Relaxed structures from a DFT study of Zn on In's site next to a vacancy of In in In2O3 (Ia-3); on the In site with 6 O at a mean 2.18 Å and the In site with 6 O at a mean 2.19 Å

They can include metastable forms, forms that only their symmetry keeps from distorting, and reference structures, such as a clean host or a free molecule. Many lattices were held, and may come from another functional. Learned potentials proposed many of the starting structures, and made any amorphous part.

A supercell with the defect (62 In, 96 O and 1 Zn atoms, charge -1, net moment 1 μB), relaxed in HSE06:
159
Lattice="0 -10.157 -10.157 0 -10.157 10.157 -10.157 0 10.157" pbc="T T T"
In -2.189 -10.158 -7.631
In -0.023 -7.615 -7.271
O -0.953 -11.575 -6.413
O -1.44 -8.824 -6.013
In -2.529 -12.347 -5.1
O -1.414 -13.888 -4.11
O -3.799 -8.823 -4.102
O -4.059 -11.584 -3.78
O -1.323 -11.116 -3.653
O -0.985 -6.518 -3.733
O -6.258 -9.704 -2.888
In -2.901 -10.146 -2.585
In -2.169 -5.048 -2.552
In -2.164 -15.266 -2.533
In -4.983 -12.756 -2.316
O -6.184 -10.595 -1.926
O -3.716 -14.283 -1.425
O -1.336 -9.198 -1.439
O -0.971 -3.662 -1.362
O -0.978 -13.799 -1.349
O -4.032 -8.698 -1.302
O -1.41 -16.583 -0.966
O -3.746 -11.502 -0.994
O -1.409 -6.42 -0.975
In -5.077 -15.219 0.003
In -0.008 -15.238 -0.006
In -2.544 -13.032 -0.013
In -7.714 -12.394 0.03
In -5.012 -10.087 0.042
In -2.493 -7.942 0.022
In -5.076 -5.059 0.018
In -0.004 -5.074 -0.015
In -2.526 -2.873 -0.016
O -1.442 -11.49 0.937
O -3.668 -16.575 0.984
O -6.466 -8.805 0.974
O -3.647 -6.412 0.979
O -1.417 -1.344 0.966
O -6.074 -11.566 1.197
O -4.125 -13.797 1.332
O -0.962 -8.743 1.334
O -4.1 -3.647 1.344
O -1.002 -18.901 1.371
O -1.366 -14.255 1.412
O -6.429 -6.048 1.427
O -1.34 -4.11 1.418
O -8.822 -11.15 1.482
O -3.707 -9.163 1.46
In -0.009 -12.694 2.196
In -5.076 -7.6 2.206
In -0.019 -2.541 2.205
In -2.885 -15.239 2.541
In -7.291 -10.138 2.514
In -2.877 -5.072 2.543
In -2.176 -10.161 2.56
In -5.086 -12.692 2.857
In -0.009 -7.623 2.878
In -5.068 -2.529 2.896
O -3.762 -11.132 3.635
O -6.424 -4.118 3.648
O -3.696 -0.993 3.616
O -4.126 -16.664 3.745
O -1.371 -16.218 3.672
O -6.419 -14.278 3.657
O -9.194 -13.81 3.74
O -1.001 -11.573 3.71
O -8.822 -9.18 3.656
O -6.06 -8.741 3.728
O -4.097 -6.513 3.741
O -1.34 -6.051 3.657
O -6.508 -11.515 4.04
O -3.666 -13.893 4.098
O -1.419 -8.815 4.111
O -8.75 -6.437 4.125
O -3.647 -3.754 4.106
Zn -4.947 -0.068 4.929
In -2.569 -17.462 5.093
In -5.077 -15.257 5.076
In -0.004 -15.233 5.083
In -7.62 -13.052 5.063
In -2.523 -12.35 5.077
In -10.146 -10.159 5.077
In -5.085 -10.161 5.064
In -7.626 -7.964 5.077
In -2.522 -7.283 5.095
In -5.078 -5.098 5.056
In -0.004 -5.084 5.086
In -7.621 -2.861 5.053
O -1.411 -13.888 6.042
O -8.712 -11.506 6.039
O -3.673 -8.816 6.043
O -6.49 -6.441 6.048
O -6.471 -16.734 6.099
O -6.053 -13.87 6.417
O -4.143 -11.593 6.405
O -9.179 -8.743 6.428
O -0.967 -6.499 6.437
O -6.035 -3.69 6.391
O -3.722 -16.187 6.504
O -8.8 -14.271 6.489
O -1.384 -11.113 6.502
O -6.423 -9.196 6.489
O -3.732 -6.049 6.502
O -8.798 -4.152 6.494
In -10.153 -12.697 7.265
In -5.08 -7.611 7.27
In -5.004 -17.73 7.35
In -7.271 -15.251 7.628
In -7.958 -10.16 7.615
In -2.903 -10.156 7.617
In -7.274 -5.066 7.599
In -10.074 -17.842 7.953
In -5.081 -12.702 7.963
In -10.151 -7.619 7.96
O -8.8 -16.158 8.737
O -3.733 -14.266 8.732
O -6.423 -11.122 8.736
O -1.381 -9.195 8.729
O -8.799 -6.047 8.743
O -6.031 -16.641 8.841
O -9.181 -11.577 8.802
O -4.143 -8.722 8.821
O -6.053 -6.441 8.813
O -9.198 -1.559 8.94
O -6.456 -3.569 9.128
O -6.492 -13.881 9.183
O -3.673 -11.498 9.185
O -8.72 -8.812 9.188
O -8.883 -18.836 9.385
In -10.149 -10.162 10.15
In -7.644 -17.421 10.177
In -7.62 -12.347 10.162
In -5.088 -10.151 10.171
In -2.529 -7.962 10.158
In -7.62 -7.272 10.173
O -8.746 -13.88 11.108
O -6.509 -8.805 11.183
O -8.736 -3.786 11.155
O -9.21 -16.611 11.54
O -6.051 -11.579 11.494
O -9.199 -6.513 11.49
O -8.815 -11.13 11.579
O -3.758 -9.176 11.585
O -6.42 -6.038 11.576
In -5.095 -7.643 12.399
In -7.981 -15.232 12.7
In -7.971 -5.085 12.696
In -7.257 -10.191 12.755
O -8.83 -9.178 13.745
O -9.207 -13.854 13.857
O -6.055 -8.767 14.031
O -8.731 -6.384 14.238
O -6.437 -11.502 14.271
In -7.68 -7.952 15.177
In -10.111 -10.136 15.295
O -8.892 -11.637 16.012
O -9.174 -8.593 16.447
In -10.082 -12.633 17.431
In -10.122 -10.174 20.257
